Relaxed structures: Fm-3m Ag(111) on C2/m HgCdO2(11-1)

10 cells of Ag(111) on 3 of HgCdO2(11-1), with [2-31] along [011]; the film is strained by +0.1% and −4.4% in the plane and +1.9% along its normal. The learned potential PET-MAD placed the film on the substrate, for up to three pairs of terminations. DFT then relaxed up to 6 Å on each side of the interface, with the rest of the substrate held and the rest of the film rigid, and the same atoms of each slab alone.

The interface (Ag50Cd24Hg24O48), relaxed in r2SCAN+rVV10:
146
Lattice="3.1272 6.6349 0 -7.2888 6.6349 0 0 0 46.08" pbc="T T F"
O -5.101 5.25 6.828
O -1.629 5.25 6.828
O 1.843 5.25 6.828
Hg -5.25 7.175 7.2
Hg -1.778 7.175 7.2
Hg 1.694 7.175 7.2
Cd -3.352 3.952 7.327
Cd 0.12 3.952 7.327
Cd -3.696 10.587 7.327
O -1.594 2.471 7.634
O -5.411 9.106 7.634
O -1.939 9.106 7.634
O -3.344 4.143 9.6
O 0.128 4.143 9.6
O -3.689 10.778 9.6
Cd -1.611 2.713 9.996
Cd -5.427 9.348 9.996
Cd -1.955 9.348 9.996
Hg -3.518 6.043 10.07
Hg -0.046 6.043 10.07
Hg -3.863 12.678 10.07
O 0.124 1.307 10.538
O -3.693 7.942 10.538
O -0.221 7.942 10.538
O -1.609 3.066 12.272
O -5.426 9.7 12.272
O -1.954 9.7 12.272
Cd 0.129 1.651 12.835
Hg -5.252 4.968 12.835
Hg -1.779 4.968 12.835
Hg 1.692 4.968 12.835
Cd -3.688 8.286 12.835
Cd -0.216 8.286 12.835
O -5.422 6.871 13.399
O -1.95 6.871 13.399
O 1.522 6.871 13.399
O 0.136 2.072 15.104
O -3.681 8.707 15.104
O -0.209 8.707 15.104
Hg -3.507 3.974 15.668
Hg -0.035 3.974 15.668
Cd -5.415 7.292 15.668
Cd -1.943 7.292 15.668
Cd 1.529 7.292 15.668
Hg -3.852 10.609 15.668
O -3.677 5.877 16.231
O -0.205 5.877 16.231
O -4.022 12.512 16.231
O -5.408 7.713 17.937
O -1.936 7.713 17.937
O 1.536 7.713 17.937
Hg -1.762 2.981 18.5
Cd -3.671 6.298 18.5
Cd -0.198 6.298 18.5
Hg -5.579 9.616 18.5
Hg -2.107 9.616 18.5
Cd -4.015 12.933 18.5
O -1.933 4.883 19.064
O 1.539 4.883 19.064
O -2.277 11.518 19.064
O -7.136 6.72 20.769
O -3.664 6.72 20.769
O -0.192 6.72 20.769
Hg -0.017 1.987 21.333
Cd -5.398 5.305 21.333
Cd -1.926 5.305 21.333
Cd 1.546 5.305 21.333
Hg -3.834 8.622 21.333
Hg -0.362 8.622 21.333
O -3.66 3.89 21.896
O -0.188 3.89 21.896
O -4.005 10.525 21.896
O -5.391 5.67 23.608
O -1.912 5.68 23.612
O 1.554 5.674 23.613
Cd -3.658 4.266 24.141
Cd -0.183 4.257 24.141
Hg -5.563 7.558 24.145
Hg 1.374 7.567 24.137
Cd -4.004 10.887 24.133
Hg -2.091 7.567 24.155
O -1.93 2.832 24.643
O -5.74 9.454 24.664
O -2.273 9.464 24.672
O -3.642 4.642 26.419
O -0.179 4.602 26.431
O -4.004 11.234 26.408
Cd -1.922 3.215 26.881
Cd -5.734 9.833 26.897
Cd -2.257 9.879 26.902
Hg -4.181 13.156 26.933
Hg -3.802 6.55 27.05
Hg -0.37 6.524 26.975
O -0.196 1.829 27.43
O -0.537 8.487 27.42
O -4.001 8.505 27.596
Ag -4.212 4.82 29.638
Ag -0.557 1.519 29.715
Ag -1.392 4.181 29.699
Ag -2.218 6.792 29.745
Ag -5.053 7.477 29.724
Ag -0.248 8.808 29.702
Ag -3.069 9.47 29.724
Ag -3.879 12.108 29.704
Ag 1.414 3.529 29.789
Ag 0.607 6.141 29.752
Ag -1.821 2.546 32.078
Ag 0.152 4.54 32.143
Ag -2.656 5.199 32.11
Ag -5.452 5.868 32.09
Ag 2.15 6.533 32.103
Ag -0.67 7.196 32.111
Ag -3.479 7.859 32.11
Ag -6.293 8.519 32.11
Ag -1.498 9.847 32.079
Ag -4.305 10.51 32.133
Ag -0.269 2.909 34.492
Ag -3.081 3.572 34.492
Ag 1.711 4.899 34.492
Ag -1.101 5.563 34.492
Ag -3.913 6.226 34.492
Ag -6.725 6.89 34.492
Ag 0.878 7.553 34.492
Ag -1.934 8.217 34.492
Ag -4.746 8.88 34.492
Ag -2.766 10.871 34.492
Ag -0.673 1.315 36.876
Ag 1.307 3.305 36.876
Ag -1.505 3.969 36.876
Ag -4.317 4.632 36.876
Ag 0.474 5.959 36.876
Ag -2.337 6.623 36.876
Ag -5.15 7.286 36.876
Ag -0.358 8.613 36.876
Ag -3.17 9.277 36.876
Ag -4.002 11.931 36.876
Ag -1.905 2.383 39.289
Ag 0.075 4.373 39.289
Ag -2.738 5.037 39.289
Ag -5.55 5.7 39.289
Ag 2.054 6.364 39.289
Ag -0.758 7.027 39.289
Ag -3.57 7.691 39.289
Ag -6.382 8.354 39.289
Ag -1.59 9.681 39.289
Ag -4.402 10.345 39.289

The strained slab of Fm-3m Ag(111) alone (Ag50), relaxed in r2SCAN+rVV10:
50
Lattice="3.1272 6.6349 0 -7.2888 6.6349 0 0 0 23.04" pbc="T T F"
Ag -0.577 1.48 6.723
Ag 1.404 3.47 6.723
Ag -1.408 4.133 6.724
Ag -4.221 4.798 6.724
Ag 0.572 6.123 6.723
Ag -2.24 6.788 6.725
Ag -5.052 7.453 6.723
Ag -0.26 8.778 6.724
Ag -3.073 9.443 6.724
Ag -3.904 12.097 6.724
Ag -1.811 2.543 9.134
Ag 0.168 4.534 9.133
Ag -2.642 5.198 9.133
Ag -5.454 5.861 9.133
Ag 2.15 6.524 9.133
Ag -0.663 7.188 9.132
Ag -3.475 7.852 9.133
Ag -6.287 8.516 9.134
Ag -1.495 9.842 9.133
Ag -4.307 10.506 9.134
Ag -0.239 2.936 11.52
Ag -3.051 3.6 11.52
Ag 1.741 4.927 11.52
Ag -1.071 5.59 11.52
Ag -3.884 6.254 11.52
Ag -6.696 6.917 11.52
Ag 0.908 7.581 11.52
Ag -1.904 8.244 11.52
Ag -4.716 8.908 11.52
Ag -2.736 10.898 11.52
Ag -0.643 1.342 13.904
Ag 1.337 3.333 13.904
Ag -1.475 3.996 13.904
Ag -4.287 4.66 13.904
Ag 0.504 5.987 13.904
Ag -2.308 6.65 13.904
Ag -5.12 7.314 13.904
Ag -0.328 8.641 13.904
Ag -3.14 9.304 13.904
Ag -3.972 11.958 13.904
Ag -1.875 2.41 16.317
Ag 0.104 4.401 16.317
Ag -2.708 5.064 16.317
Ag -5.52 5.728 16.317
Ag 2.084 6.391 16.317
Ag -0.728 7.055 16.317
Ag -3.54 7.718 16.317
Ag -6.352 8.382 16.317
Ag -1.56 9.709 16.317
Ag -4.372 10.372 16.317
